Relaxed point defects in Cu4Si (I4/m)

Each is one defect in a periodic cell, named by the atoms that it adds and removes. Nearby atoms may have rearranged, and its site needn't be the most stable one. Unless it was free, the lattice is the bulk crystal's, which may come from another functional.

One interstitial He atom (Cu60HeSi15), relaxed in PBEsol with the lattice free:
76
Lattice="-2.8051 -8.4146 5.5464 8.4155 -2.805 5.5464 -8.4155 2.8049 5.5464" pbc="T T T"
Cu 0.596 -1.678 1.816
Cu -1.685 -0.577 1.814
Cu 4.174 -2.132 3.479
Cu -2.179 -4.499 3.682
Cu 1.158 -3.398 3.67
Cu -1.074 -2.186 3.69
Cu -3.373 -1.133 3.694
Cu 2.079 -1.016 3.68
He 5.613 -2.807 4.622
Cu -1.701 -6.215 5.538
Cu 1.706 -5.008 5.538
Cu -0.585 -3.954 5.507
Si -2.762 -2.757 5.536
Si 2.839 -2.824 5.543
Cu -4.986 -1.731 5.544
Cu 0.626 -1.715 5.532
Cu -1.672 -0.572 5.541
Cu -3.934 0.568 5.541
Cu -6.232 1.711 5.532
Cu -3.816 -4.882 5.553
Cu 4.938 -4.247 5.755
Cu -1.076 -2.262 7.291
Si -5.659 -0.044 7.293
Cu -1.117 -7.786 7.368
Cu 2.177 -6.731 7.413
Si 0.002 -5.612 7.39
Cu -2.173 -4.493 7.413
Cu -4.479 -3.401 7.418
Cu 1.122 -3.437 7.368
Cu -6.716 -2.231 7.39
Cu 4.495 -2.232 7.361
Cu -3.378 -1.12 7.42
Cu 2.214 -1.131 7.362
Cu -3.349 -6.691 7.489
Si 5.656 -5.663 7.487
Si -5.651 -5.561 7.487
Cu 3.353 -4.533 7.489
Cu -1.365 -0.677 9.025
Si -2.852 -8.376 9.245
Si 2.79 -8.447 9.238
Cu -5.038 -7.286 9.24
Cu 0.605 -7.314 9.242
Cu -7.337 -6.233 9.236
Cu 3.9 -6.235 9.248
Cu -3.895 -4.988 9.248
Cu -6.232 -3.92 9.229
Cu -0.601 -3.909 9.242
Si -8.413 -2.807 9.236
Si -2.785 -2.776 9.238
Si 2.856 -2.847 9.245
Cu 0.731 -1.793 9.227
Cu -1.656 -6.2 9.273
Cu 1.661 -5.024 9.273
Cu -4.977 -1.712 9.282
Cu 1.097 -9.047 11.045
Cu -1.093 -2.176 11.045
Si 5.581 -11.204 11.089
Cu -1.111 -7.793 11.098
Cu 2.217 -6.767 11.11
Cu -3.425 -6.688 11.091
Si -5.649 -5.661 11.082
Si 0.002 -5.612 11.091
Cu -7.826 -4.464 11.054
Cu -2.212 -4.456 11.11
Cu -4.595 -3.537 11.099
Cu 1.116 -3.431 11.098
Cu 3.482 -9.781 11.302
Si -2.752 -8.374 12.84
Cu -7.335 -6.157 12.838
Cu 0.577 -7.308 12.937
Cu -1.695 -6.187 12.936
Cu -0.573 -3.916 12.937
Cu -5.033 -7.298 12.966
Cu -3.932 -5.018 12.965
Cu -1.154 -7.825 14.763
Cu -3.434 -6.707 14.828
